Relaxed surfaces of RbYTeSe (R3m)

Miller indices refer to the conventional cell with roughly a = 4.3 Å, c = 24.7 Å. A slab's termination, or an adsorbate's site, needn't be the most stable one. Unless it was free, the lattice is the bulk crystal's, which may come from another functional.

A (10-14) slab (5 Rb, 5 Se, 5 Te and 5 Y atoms), relaxed in r2SCAN with the first 4 atoms held:
20
Lattice="4.3639 0 0 0 9.663 0 0 0 29.2445" pbc="T T F"
Te 0 0.906 14.399
Y 2.182 3.085 14.544
Rb 2.182 7.708 14.672
Se 0 5.008 14.845
Te 0 6.665 7.728
Rb 2.182 3.688 7.913
Se 0 0.975 8.431
Y 2.182 8.681 8.37
Y 0 1.152 11.32
Rb 0 5.697 11.329
Te 2.182 8.585 11.306
Se 2.182 3.039 11.59
Te 2.182 2.867 17.657
Y 0 5.013 17.787
Rb 0 0.045 17.865
Se 2.182 6.965 17.939
Y 2.182 7.16 20.711
Te 0 4.961 20.926
Se 0 8.919 21.159
Rb 2.182 2.035 21.333

A (11-20) slab (7 Rb, 7 Se, 7 Te and 7 Y atoms), relaxed in r2SCAN:
28
Lattice="7.5584 0 0 2.5195 8.2452 0 0 0 28.9916" pbc="T T F"
Rb 7.434 0.007 7.546
Te 2.702 2.848 7.623
Se 7.358 5.837 8.035
Y 5.089 4.375 8.417
Rb 3.69 0.122 9.944
Y 8.838 4.381 9.964
Te 6.412 2.455 10.173
Se 3.75 5.929 10.227
Te 2.533 2.602 12.272
Se 7.566 5.815 12.3
Y 5.069 4.358 12.383
Rb 2.521 8.207 12.365
Te 6.32 2.549 14.496
Y 8.824 4.355 14.496
Se 3.806 5.832 14.496
Rb 6.301 8.244 14.496
Y 5.069 4.358 16.609
Rb 2.521 8.207 16.627
Te 2.533 2.602 16.72
Se 7.566 5.815 16.692
Te 6.412 2.455 18.818
Se 3.75 5.929 18.764
Rb 3.69 0.122 19.047
Y 8.838 4.381 19.027
Y 5.089 4.375 20.575
Se 7.358 5.837 20.956
Rb 7.434 0.007 21.446
Te 2.702 2.848 21.369

A (10-17) slab (12 Rb, 12 Se, 12 Te and 12 Y atoms), relaxed in r2SCAN with the first 20 atoms held:
48
Lattice="8.7277 0 0 -2.1819 12.0724 0 0 0 31.3867" pbc="T T F"
Rb 0 5.534 13.112
Rb 4.364 5.534 13.112
Se 2.182 2.978 14.001
Se 6.546 2.978 14.001
Y 0 1.045 14.224
Y 4.364 1.045 14.224
Te 0 10.978 14.667
Te 4.364 10.978 14.667
Rb 2.182 8.294 15.693
Rb 6.546 8.294 15.693
Se 0 5.739 16.582
Se 4.364 5.739 16.582
Y 2.182 3.805 16.805
Y 6.546 3.805 16.805
Te 0 1.667 17.248
Te 4.364 1.667 17.248
Rb 0 11.055 18.274
Rb 4.364 11.055 18.274
Se 2.182 8.499 19.163
Se 6.546 8.499 19.163
Rb 6.545 11.64 7.897
Se -0.019 9.397 8.936
Se 4.383 9.399 8.938
Te 0.013 5.404 9.306
Te 4.35 5.43 9.303
Y 6.548 7.519 9.421
Y 2.18 7.565 9.366
Rb 2.225 2.79 10.477
Rb 6.503 2.796 10.474
Se 0 0.243 11.353
Se 4.364 0.239 11.428
Y 0.018 10.41 11.63
Y 4.346 10.41 11.629
Te 2.182 8.256 12.223
Te 6.546 8.269 12.256
Y -0.014 6.548 19.472
Y 4.378 6.549 19.474
Te 2.181 4.424 19.911
Te 6.546 4.438 19.872
Rb -0.041 1.728 20.913
Rb 4.405 1.727 20.912
Se 4.359 11.242 21.701
Se 0.004 11.264 21.708
Y 2.179 9.41 21.756
Y 6.548 9.436 21.755
Te -0.037 7.375 22.499
Te 4.401 7.375 22.499
Rb 2.182 5.001 23.522

A (10-11) slab (8 Rb, 8 Se, 8 Te and 8 Y atoms), relaxed in r2SCAN with the first 14 atoms held:
32
Lattice="8.6215 0 0 2.2088 8.4436 0 0 0 30.8435" pbc="T T F"
Te 4.329 3.378 12.541
Te 5.433 7.6 12.541
Y 5.667 0.773 13.517
Y 6.771 4.995 13.517
Se 7.822 2.464 14.538
Se 8.926 6.686 14.538
Rb 2.226 3.928 15.422
Rb 3.331 8.15 15.422
Te 4.329 1.123 16.277
Te 5.433 5.345 16.277
Y 6.771 2.739 17.253
Y 7.875 6.961 17.253
Se 7.822 0.209 18.274
Se 8.926 4.431 18.274
Rb 2.876 8.296 7.371
Te 3.683 1.291 8.406
Te 4.678 5.535 8.495
Y 5.605 3.055 9.915
Y 6.714 7.25 9.917
Se 6.773 0.491 10.775
Se 7.821 4.712 10.826
Rb 1.218 1.984 11.309
Rb 2.273 6.13 11.367
Rb 2.253 1.618 19.309
Rb 3.408 5.925 19.315
Te 6.579 7.327 20.103
Te 5.41 3.071 20.177
Y 6.951 0.42 20.893
Y 7.995 4.689 20.854
Se 8.789 2.247 21.974
Se 9.905 6.392 21.976
Rb 2.98 3.709 23.064
